Relaxed structures from a DFT study of the reaction O-H* + O-HfCl3* → (O)2HfCl2* + HCl (later ligand exchange; following O-H* + HfCl4 → O-HfCl3* + HCl; the grafted Hf is bonded to one O and one OH of the surface) on amorphous InGaZnO4 with 6.9 OH per nm²

They can include metastable forms and reference structures, such as a clean host or a free molecule. Learned potentials proposed many of the starting structures, and made any amorphous part.

A slab (Cl2Ga12H12HfIn12O55Zn12), relaxed in r2SCAN+rVV10 with the first 49 atoms held:
106
Lattice="10.829 0 0 0.3179 10.7511 0 0 0 27.5" pbc="T T F"
H 6.159 1.301 6.038
H 9.985 6.903 6
O 6.706 1.677 6.732
H 1.831 8.44 6.737
O 10.09 6.826 6.95
O 8.868 9.608 7.05
H 6.772 5.285 7.134
O 2.513 8.651 7.381
H 3.297 10.146 7.561
Zn 3.717 7.121 7.902
Zn 6.086 3.032 8.03
O 6.423 4.947 7.963
O 2.601 5.678 8.016
In 7.698 0.346 8.124
Zn 0.766 6.134 8.088
Ga 9.493 8.29 8.071
O 3.888 10.652 8.162
O 5.386 7.717 8.442
O 4.489 2.702 9.114
O 0.259 7.92 9.051
O 1.716 3.176 9.243
Zn 1.709 9.127 9.236
Ga 4.83 9.322 9.173
O 7.258 2.042 9.269
In 2.622 1.39 9.402
H 9.552 5.044 9.396
O 10.501 5.272 9.447
O 6.345 10.305 9.376
O 8.415 7.617 9.45
In 3.377 4.463 9.578
In 6.727 6.307 9.645
O 9.246 10.389 9.787
O 0.994 0.127 9.881
O 3.435 8.629 10.243
In 5.629 1.426 10.6
O 8.09 4.944 10.619
O 4.987 5.459 10.582
Ga 10.218 0.599 10.681
O 9.913 2.411 10.734
Zn 8.079 2.971 10.749
In 10.23 7.105 10.838
In 7.68 9.351 10.783
In 0.573 3.853 10.89
O 3.678 0.929 11.12
O 2.184 5.177 11.183
Zn 4.381 7.154 11.381
O 6.287 7.765 11.385
O 6.467 2.804 11.964
Zn 2.419 8.977 11.968
O 0.562 8.517 11.867
O 6.589 0.082 11.976
O 1.542 2.363 12.21
O 10.409 5.537 12.207
Zn 5.68 4.58 12.287
Ga 8.685 4.982 12.437
O 8.763 8.312 12.42
O 9.988 0.355 12.526
Ga 2.915 1.225 12.857
O 3.287 7.338 12.901
Ga 7.117 7.553 13.091
Ga 10.246 9.339 13.053
O 8.913 3.3 13.179
O 7.184 5.724 13.208
In 2.278 5.442 13.28
O 3.029 10.148 13.301
In 10.761 2.186 13.538
In 6.523 1.268 13.605
O 4.245 4.632 13.634
O 4.427 1.688 13.886
O 5.986 8.525 14.147
Zn 4.097 8.59 14.174
O 0.967 4.08 14.548
O 1.583 1.315 14.669
Ga 4.739 3.291 14.758
O 1.24 6.643 14.763
O 10.763 9.605 14.793
Zn 1.831 10.194 14.929
O 6.585 2.966 14.982
Ga 8.376 3.385 14.981
O 7.386 0.055 15.09
H 1.786 7.309 15.234
O 9.664 2.124 15.442
O 8.335 7.975 15.429
O 9.104 4.975 15.472
Ga 6.962 9.201 15.574
Zn 9.185 0.322 15.745
Ga 0.166 5.416 15.74
O 2.838 8.703 15.682
In 1.571 2.701 16.185
O 3.688 3.249 16.296
Zn 10.212 8.463 16.265
Ga 8.402 6.404 16.435
H 3.22 8.776 16.566
H 3.867 3.943 16.941
O 10.202 6.715 16.935
O 5.849 9.009 16.986
O 1.037 4.491 17.167
O 6.908 6.013 17.321
O 10.045 10.116 17.352
H 6.413 6.827 17.492
O 1.176 1.357 17.675
H 5.944 9.67 17.677
H 0.631 4.57 18.036
Hf 0.237 0.024 18.578
Cl 2.044 8.96 18.917
Cl 10.03 0.923 20.488

A slab (Cl2Ga12H12HfIn12O55Zn12), relaxed in r2SCAN+rVV10 with the first 49 atoms held:
106
Lattice="10.829 0 0 0.3179 10.7511 0 0 0 27.5" pbc="T T F"
H 6.159 1.301 6.038
H 9.985 6.903 6
O 6.706 1.677 6.732
H 1.831 8.44 6.737
O 10.09 6.826 6.95
O 8.868 9.608 7.05
H 6.772 5.285 7.134
O 2.513 8.651 7.381
H 3.297 10.146 7.561
Zn 3.717 7.121 7.902
Zn 6.086 3.032 8.03
O 6.423 4.947 7.963
O 2.601 5.678 8.016
In 7.698 0.346 8.124
Zn 0.766 6.134 8.088
Ga 9.493 8.29 8.071
O 3.888 10.652 8.162
O 5.386 7.717 8.442
O 4.489 2.702 9.114
O 0.259 7.92 9.051
O 1.716 3.176 9.243
Zn 1.709 9.127 9.236
Ga 4.83 9.322 9.173
O 7.258 2.042 9.269
In 2.622 1.39 9.402
H 9.552 5.044 9.396
O 10.501 5.272 9.447
O 6.345 10.305 9.376
O 8.415 7.617 9.45
In 3.377 4.463 9.578
In 6.727 6.307 9.645
O 9.246 10.389 9.787
O 0.994 0.127 9.881
O 3.435 8.629 10.243
In 5.629 1.426 10.6
O 8.09 4.944 10.619
O 4.987 5.459 10.582
Ga 10.218 0.599 10.681
O 9.913 2.411 10.734
Zn 8.079 2.971 10.749
In 10.23 7.105 10.838
In 7.68 9.351 10.783
In 0.573 3.853 10.89
O 3.678 0.929 11.12
O 2.184 5.177 11.183
Zn 4.381 7.154 11.381
O 6.287 7.765 11.385
O 6.467 2.804 11.964
Zn 2.419 8.977 11.968
O 0.561 8.511 11.874
O 6.583 0.078 11.973
O 1.542 2.362 12.186
O 10.41 5.54 12.208
Zn 5.686 4.581 12.281
Ga 8.689 4.979 12.44
O 8.758 8.312 12.447
O 9.987 0.347 12.529
Ga 2.911 1.222 12.865
O 3.288 7.335 12.899
Ga 7.103 7.543 13.078
Ga 10.258 9.333 13.07
O 8.919 3.302 13.188
O 7.19 5.72 13.209
In 2.296 5.438 13.284
O 3.04 10.137 13.302
In 10.765 2.186 13.518
In 6.53 1.272 13.598
O 4.266 4.639 13.637
O 4.436 1.699 13.882
O 5.99 8.472 14.178
Zn 4.094 8.593 14.166
O 0.993 4.081 14.538
O 1.607 1.312 14.606
Ga 4.771 3.298 14.754
O 1.319 6.615 14.831
O 10.78 9.583 14.815
O 6.612 2.962 14.985
Ga 8.404 3.386 15.002
Zn 1.853 10.202 14.974
O 7.386 0.031 15.053
H 1.846 7.284 15.312
O 9.689 2.106 15.431
O 9.132 4.986 15.474
O 8.308 8.012 15.635
Ga 6.92 9.213 15.602
Zn 9.178 0.299 15.688
O 2.909 8.751 15.743
Ga 0.198 5.397 15.765
In 1.625 2.678 16.143
O 3.722 3.244 16.293
Zn 10.202 8.492 16.35
Ga 8.447 6.378 16.51
H 3.473 8.939 16.507
O 5.67 9.227 16.916
H 3.923 3.893 16.975
O 10.255 6.71 16.953
O 0.986 4.388 17.194
O 6.992 5.845 17.396
O 10.016 10.167 17.363
O 1.331 1.187 17.526
H 5.79 9.925 17.566
H 6.47 6.6 17.69
H 0.453 4.324 17.995
Hf 10.734 0.534 18.548
Cl 9.447 2.444 19.115
Cl 1.069 9.983 20.31

A slab (Cl2Ga12H12HfIn12O55Zn12), relaxed in r2SCAN+rVV10 with the first 49 atoms held:
106
Lattice="10.829 0 0 0.3179 10.7511 0 0 0 27.5" pbc="T T F"
H 6.159 1.301 6.038
H 9.985 6.903 6
O 6.706 1.677 6.732
H 1.831 8.44 6.737
O 10.09 6.826 6.95
O 8.868 9.608 7.05
H 6.772 5.285 7.134
O 2.513 8.651 7.381
H 3.297 10.146 7.561
Zn 3.717 7.121 7.902
Zn 6.086 3.032 8.03
O 6.423 4.947 7.963
O 2.601 5.678 8.016
In 7.698 0.346 8.124
Zn 0.766 6.134 8.088
Ga 9.493 8.29 8.071
O 3.888 10.652 8.162
O 5.386 7.717 8.442
O 4.489 2.702 9.114
O 0.259 7.92 9.051
O 1.716 3.176 9.243
Zn 1.709 9.127 9.236
Ga 4.83 9.322 9.173
O 7.258 2.042 9.269
In 2.622 1.39 9.402
H 9.552 5.044 9.396
O 10.501 5.272 9.447
O 6.345 10.305 9.376
O 8.415 7.617 9.45
In 3.377 4.463 9.578
In 6.727 6.307 9.645
O 9.246 10.389 9.787
O 0.994 0.127 9.881
O 3.435 8.629 10.243
In 5.629 1.426 10.6
O 8.09 4.944 10.619
O 4.987 5.459 10.582
Ga 10.218 0.599 10.681
O 9.913 2.411 10.734
Zn 8.079 2.971 10.749
In 10.23 7.105 10.838
In 7.68 9.351 10.783
In 0.573 3.853 10.89
O 3.678 0.929 11.12
O 2.184 5.177 11.183
Zn 4.381 7.154 11.381
O 6.287 7.765 11.385
O 6.467 2.804 11.964
Zn 2.419 8.977 11.968
O 0.574 8.486 11.875
O 6.559 0.072 11.978
O 1.532 2.301 12.131
Zn 5.754 4.602 12.222
O 10.41 5.54 12.202
O 9.982 0.323 12.533
Ga 8.714 4.938 12.502
O 8.749 8.303 12.464
Ga 2.915 1.207 12.864
O 3.265 7.343 12.904
Ga 7.089 7.523 13.057
Ga 10.268 9.303 13.059
O 7.201 5.713 13.197
O 8.914 3.293 13.306
In 2.346 5.436 13.29
O 3.095 10.112 13.302
In 10.765 2.209 13.479
O 4.331 4.707 13.545
In 6.52 1.311 13.587
O 4.399 1.771 13.926
Zn 4.117 8.552 14.2
O 6.029 8.308 14.306
O 1.026 4.064 14.372
O 1.611 1.276 14.567
Ga 4.87 3.41 14.679
O 10.799 9.465 14.808
O 6.639 3 14.922
O 7.64 10.713 14.949
Zn 1.86 10.157 14.961
Ga 8.435 3.427 15.228
Zn 9.13 0.136 15.406
O 9.739 1.982 15.37
O 9.211 5.137 15.357
O 1.931 6.119 15.378
H 2.114 7.028 15.686
Ga 6.86 9.223 15.7
O 2.929 8.745 15.766
In 1.962 2.786 15.898
Ga 0.269 5.249 15.868
O 3.823 3.719 16.219
O 8.305 8.218 16.203
H 3.632 4.67 16.287
H 3.535 9.04 16.469
Ga 8.67 6.451 16.596
Zn 10.265 8.76 16.692
O 5.446 9.52 16.796
O 10.482 6.823 16.88
O 0.429 3.68 16.997
O 8.399 2.999 17.165
O 10.159 10.694 17.231
H 5.578 10.241 17.418
Hf 10.141 1.933 17.534
O 7.487 5.555 17.623
Cl 1.855 1.08 17.744
H 8.003 3.699 17.716
H 7.028 6.092 18.275
Cl 9.79 2.154 19.852

A slab (Cl2Ga12H12HfIn12O55Zn12), relaxed in r2SCAN+rVV10 with the first 49 atoms held:
106
Lattice="10.829 0 0 0.3179 10.7511 0 0 0 27.5" pbc="T T F"
H 6.159 1.301 6.038
H 9.985 6.903 6
O 6.706 1.677 6.732
H 1.832 8.44 6.737
O 10.09 6.826 6.95
O 8.868 9.608 7.05
H 6.772 5.285 7.134
O 2.513 8.651 7.381
H 3.297 10.146 7.561
Zn 3.717 7.121 7.902
Zn 6.086 3.032 8.03
O 6.423 4.947 7.963
O 2.601 5.678 8.016
In 7.698 0.346 8.124
Zn 0.766 6.134 8.088
Ga 9.493 8.29 8.071
O 3.888 10.652 8.162
O 5.386 7.717 8.442
O 4.489 2.702 9.114
O 0.259 7.92 9.051
O 1.716 3.176 9.243
Zn 1.709 9.127 9.236
Ga 4.83 9.322 9.173
O 7.258 2.042 9.269
In 2.622 1.39 9.402
H 9.552 5.044 9.396
O 10.501 5.272 9.447
O 8.415 7.617 9.45
O 6.345 10.305 9.376
In 3.377 4.463 9.578
In 6.727 6.307 9.645
O 9.246 10.39 9.787
O 0.994 0.127 9.881
O 3.435 8.628 10.243
In 5.629 1.426 10.6
O 8.09 4.944 10.619
O 4.987 5.459 10.582
Ga 10.218 0.599 10.681
O 9.913 2.411 10.734
Zn 8.079 2.971 10.749
In 10.23 7.105 10.838
In 7.68 9.351 10.783
In 0.573 3.853 10.89
O 3.678 0.929 11.12
O 2.184 5.177 11.183
Zn 4.381 7.154 11.381
O 6.286 7.765 11.385
O 6.467 2.804 11.964
Zn 2.419 8.978 11.968
O 0.558 8.562 11.792
O 6.667 0.151 11.97
O 1.4 2.137 12.215
Zn 5.844 4.627 12.176
O 10.419 5.515 12.208
O 8.754 8.245 12.411
O 9.781 0.339 12.555
Ga 8.753 4.872 12.566
Ga 2.896 1.205 12.777
O 3.266 7.379 12.901
O 8.873 3.101 13.046
Ga 7.101 7.491 13.033
Ga 10.225 9.298 13.012
O 7.26 5.693 13.245
In 2.442 5.41 13.275
In 7.442 1.466 13.388
O 2.934 10.199 13.363
O 4.433 4.7 13.486
In 10.707 2.236 13.651
O 3.762 1.98 14.243
O 5.991 8.281 14.23
Zn 4.091 8.587 14.226
O 1.169 3.968 14.284
Ga 4.952 3.377 14.621
O 10.796 9.268 14.726
O 7.791 10.606 14.759
O 6.664 2.836 14.924
Zn 1.764 10.122 15.041
O 0.921 1.187 15.238
O 9.332 4.859 15.172
O 2.001 6.049 15.339
O 9.363 1.96 15.37
Ga 6.893 9.223 15.55
Zn 9.506 10.723 15.474
H 2.139 6.967 15.641
In 2.337 2.665 15.766
Ga 8.197 3.441 15.815
Ga 0.384 5.053 15.779
O 2.897 8.715 15.769
O 8.291 8.087 16.016
H 3.731 4.819 16.144
O 4.042 3.902 16.213
Ga 8.687 6.325 16.176
H 3.472 9.018 16.492
Zn 10.374 8.536 16.598
O 7.391 5.11 16.737
O 10.443 6.613 16.73
O 5.51 9.551 16.665
O 0.67 3.526 16.842
H 5.544 10.385 17.142
O 10.446 10.427 17.128
Hf 10.575 1.69 17.235
H 6.622 5.251 17.294
O 8.703 2.725 17.516
Cl 2.434 1.074 17.716
H 8.541 3.127 18.375
Cl 10.523 1.815 19.629

A slab (Cl2Ga12H12HfIn12O55Zn12), relaxed in r2SCAN+rVV10 with the first 49 atoms held:
106
Lattice="10.829 0 0 0.3179 10.7511 0 0 0 27.5" pbc="T T F"
H 6.159 1.301 6.038
H 9.985 6.903 6
O 6.706 1.677 6.732
H 1.832 8.44 6.737
O 10.09 6.826 6.95
O 8.868 9.608 7.05
H 6.772 5.285 7.134
O 2.513 8.651 7.381
H 3.297 10.146 7.561
Zn 3.717 7.121 7.902
Zn 6.086 3.032 8.03
O 6.423 4.947 7.963
O 2.601 5.678 8.016
In 7.698 0.346 8.124
Zn 0.766 6.134 8.088
Ga 9.493 8.29 8.071
O 3.888 10.652 8.162
O 5.386 7.717 8.442
O 4.489 2.702 9.114
O 0.259 7.92 9.051
O 1.716 3.176 9.243
Zn 1.709 9.127 9.236
Ga 4.83 9.322 9.173
O 7.258 2.042 9.269
In 2.622 1.39 9.402
H 9.552 5.044 9.396
O 10.501 5.272 9.447
O 8.415 7.617 9.45
O 6.345 10.305 9.376
In 3.377 4.463 9.578
In 6.727 6.307 9.645
O 9.246 10.39 9.787
O 0.994 0.127 9.881
O 3.435 8.628 10.243
In 5.629 1.426 10.6
O 8.09 4.944 10.619
O 4.987 5.459 10.582
Ga 10.218 0.599 10.681
O 9.913 2.411 10.734
Zn 8.079 2.971 10.749
In 10.23 7.105 10.838
In 7.68 9.351 10.783
In 0.573 3.853 10.89
O 3.678 0.929 11.12
O 2.184 5.177 11.183
Zn 4.381 7.154 11.381
O 6.286 7.765 11.385
O 6.467 2.804 11.964
Zn 2.419 8.978 11.968
O 0.576 8.506 11.837
O 6.604 0.096 11.963
O 1.528 2.369 12.234
O 10.399 5.509 12.202
Zn 5.686 4.593 12.287
O 8.775 8.299 12.419
Ga 8.689 4.923 12.49
O 10.001 0.351 12.551
Ga 2.912 1.238 12.844
O 3.285 7.356 12.891
Ga 10.28 9.309 13.033
Ga 7.114 7.544 13.078
O 7.184 5.716 13.201
O 8.926 3.273 13.339
In 2.275 5.471 13.265
O 2.978 10.179 13.303
In 6.505 1.317 13.575
In 10.783 2.228 13.609
O 4.231 4.656 13.628
O 4.412 1.726 13.861
O 5.963 8.493 14.118
Zn 4.075 8.609 14.171
O 0.991 4.13 14.552
Ga 4.759 3.328 14.738
O 1.222 6.728 14.69
O 1.57 1.372 14.755
O 10.779 9.562 14.781
O 6.582 3.014 14.943
O 7.231 0.055 15.044
Zn 1.828 10.243 14.973
Ga 8.372 3.414 15.203
H 1.771 7.359 15.196
Zn 9.084 0.17 15.341
O 9.14 5.087 15.405
O 8.303 8.083 15.527
O 9.621 2.039 15.6
Ga 6.841 9.197 15.602
Ga 0.182 5.535 15.716
O 2.885 8.789 15.727
In 1.712 2.865 16.196
O 3.808 3.305 16.341
Ga 8.448 6.482 16.453
Zn 10.153 8.634 16.471
H 3.47 8.96 16.483
O 10.235 6.826 16.942
O 5.613 9.195 16.924
H 4.294 2.929 17.083
O 1.165 4.714 17.101
O 9.877 10.374 17.215
O 6.932 6.339 17.388
H 5.766 8.404 17.459
O 0.876 1.808 17.711
Cl 8.1 3.244 17.782
Hf 9.872 1.424 17.861
H 0.845 4.838 17.999
H 6.915 5.582 17.981
Cl 9.59 1.189 20.19
